Relaxed surfaces of MgCd2Te2S (Imm2)

Miller indices refer to the conventional cell with roughly a = 13.3 Å, b = 4.4 Å, c = 6.3 Å. A slab's termination, or an adsorbate's site, needn't be the most stable one. Unless it was free, the lattice is the bulk crystal's, which may come from another functional.

A (100) slab (4 Cd, 2 Mg, 2 S and 4 Te atoms), relaxed in r2SCAN+rVV10:
12
Lattice="4.419 0 0 0 6.177 0 0 0 25.3322" pbc="T T F"
Te 0 1.682 6.943
Cd 2.209 2.994 7.903
Mg 0 0.034 9.179
S 2.209 5.031 9.383
Te 0 1.82 11.382
Cd 2.209 3.568 11.507
Cd 0 0.48 13.825
Te 2.209 4.909 13.95
S 0 1.942 15.949
Mg 2.209 3.122 16.153
Cd 0 6.083 17.43
Te 2.209 4.771 18.389

A (312) slab (10 Cd, 5 Mg, 5 S and 10 Te atoms), relaxed in r2SCAN+rVV10 with the first 6 atoms held:
30
Lattice="7.6695 0 0 -0.0587 10.7824 0 0 0 23.5508" pbc="T T F"
Mg 5.152 7.272 11.589
Te 7.573 2.645 11.717
Te 2.574 6.24 11.793
Cd 7.379 10.632 11.794
S 4.983 9.747 11.862
Cd 2.599 3.445 11.962
Te 2.345 6.2 7.017
Te 4.937 9.871 7.13
S 7.436 2.787 7.49
Mg 7.23 0.46 7.892
Cd 2.035 3.634 7.948
Cd 4.747 7.233 7.909
Mg 6.383 3.786 9.42
Cd 1.109 6.955 9.437
Te 1.142 9.776 9.522
Te 3.905 2.551 9.643
S 6.286 6.24 9.636
Cd 3.876 10.506 9.653
Mg 3.939 0.025 13.874
Te 6.306 6.225 13.886
S 3.828 2.508 14.008
Te 1.264 9.81 13.996
Cd 6.264 3.413 14.127
Cd 1.297 7.003 14.251
Mg 2.384 3.705 15.553
Cd 4.538 7.379 15.673
Cd 7.288 0.215 15.814
S 2.545 6.003 16.171
Te 4.739 10.004 16.415
Te 7.624 2.842 16.513

A (010) slab (10 Cd, 5 Mg, 5 S and 10 Te atoms), relaxed in r2SCAN+rVV10:
30
Lattice="6.177 0 0 0 13.3267 0 0 0 23.2179" pbc="T T F"
Te 1.757 2.126 6.843
Te 1.757 11.2 6.843
S 1.856 6.663 7.354
Cd 0.678 4.521 7.655
Cd 0.678 8.806 7.655
Mg 0.325 0 7.807
Cd 3.215 2.057 9.241
Cd 3.215 11.269 9.241
Te 4.685 4.467 9.377
Te 4.685 8.859 9.377
S 4.764 0 9.469
Mg 2.974 6.663 9.485
Mg 5.957 0 11.609
Te 1.636 2.112 11.609
Cd 0.214 4.558 11.609
S 1.706 6.663 11.609
Cd 0.214 8.769 11.609
Te 1.636 11.215 11.609
S 4.764 0 13.748
Mg 2.974 6.663 13.733
Te 4.685 4.467 13.841
Te 4.685 8.859 13.841
Cd 3.215 2.057 13.977
Cd 3.215 11.269 13.977
Mg 0.325 0 15.411
Cd 0.678 4.521 15.562
Cd 0.678 8.806 15.562
S 1.856 6.663 15.864
Te 1.757 2.126 16.375
Te 1.757 11.2 16.375
